Relaxed surfaces of TaCrO4 (I41md)

Miller indices refer to the conventional cell with roughly a = 6.6 Å, c = 6.0 Å. A slab's termination, or an adsorbate's site, needn't be the most stable one. Unless it was free, the lattice is the bulk crystal's, which may come from another functional.

A (100) slab with H added as an adsorbate (6 Cr, 1 H, 24 O and 6 Ta atoms, net moment 1.3 μB), relaxed in RPBE with the first 22 atoms held:
37
Lattice="6.075 0 0 0 6.697 0 0 0 24.2537" pbc="T T F"
O 1.489 0 6.237
O 4.469 0 6.308
Ta 6.058 0 7.334
O 6.058 2.1 7.323
O 6.058 4.597 7.323
O 2.922 2.07 7.377
O 2.922 4.627 7.377
Cr 2.974 0 7.465
Cr 4.486 3.348 7.526
Ta 1.497 3.348 7.721
O 1.391 0 8.837
O 4.469 0 8.87
O 4.525 3.348 9.512
O 1.469 3.348 9.596
Cr 1.451 0 10.877
Ta 4.584 0 10.877
O 5.984 1.348 10.877
O 2.97 1.359 10.877
Ta 3.166 3.348 10.877
Cr 5.997 3.348 10.877
O 2.97 5.338 10.877
O 5.984 5.349 10.877
O 1.464 3.348 12.186
O 4.527 3.348 12.212
O 1.392 0 12.962
O 4.503 0 12.979
Ta 1.481 3.348 14.055
Cr 2.938 0 14.29
Cr 4.463 3.348 14.327
Ta 0.062 0 14.374
O 2.876 2.05 14.423
O 2.876 4.646 14.423
O 6.059 2.071 14.489
O 6.059 4.626 14.489
O 1.447 0 15.606
O 4.454 0 15.609
H 4.285 0 16.559

A (100) slab (6 Cr, 24 O and 6 Ta atoms, net moment 1.3 μB), relaxed in RPBE with the first 22 atoms held:
36
Lattice="6.075 0 0 0 6.697 0 0 0 24.2537" pbc="T T F"
O 1.489 0 6.237
O 4.469 0 6.308
Ta 6.058 0 7.334
O 6.058 2.1 7.323
O 6.058 4.597 7.323
O 2.922 2.07 7.377
O 2.922 4.627 7.377
Cr 2.974 0 7.465
Cr 4.486 3.348 7.526
Ta 1.497 3.348 7.721
O 1.391 0 8.837
O 4.469 0 8.87
O 4.525 3.348 9.512
O 1.469 3.348 9.596
Cr 1.451 0 10.877
Ta 4.584 0 10.877
O 5.984 1.348 10.877
O 2.97 1.359 10.877
Ta 3.166 3.348 10.877
Cr 5.997 3.348 10.877
O 2.97 5.338 10.877
O 5.984 5.349 10.877
O 1.468 3.348 12.159
O 4.525 3.348 12.244
O 1.39 0 12.919
O 4.468 0 12.884
Ta 1.496 3.348 14.033
Cr 4.486 3.348 14.225
Cr 2.974 0 14.291
Ta 6.059 0 14.42
O 2.922 2.07 14.376
O 6.056 2.1 14.431
O 2.922 4.627 14.376
O 6.056 4.597 14.431
O 4.47 0 15.448
O 1.488 0 15.517
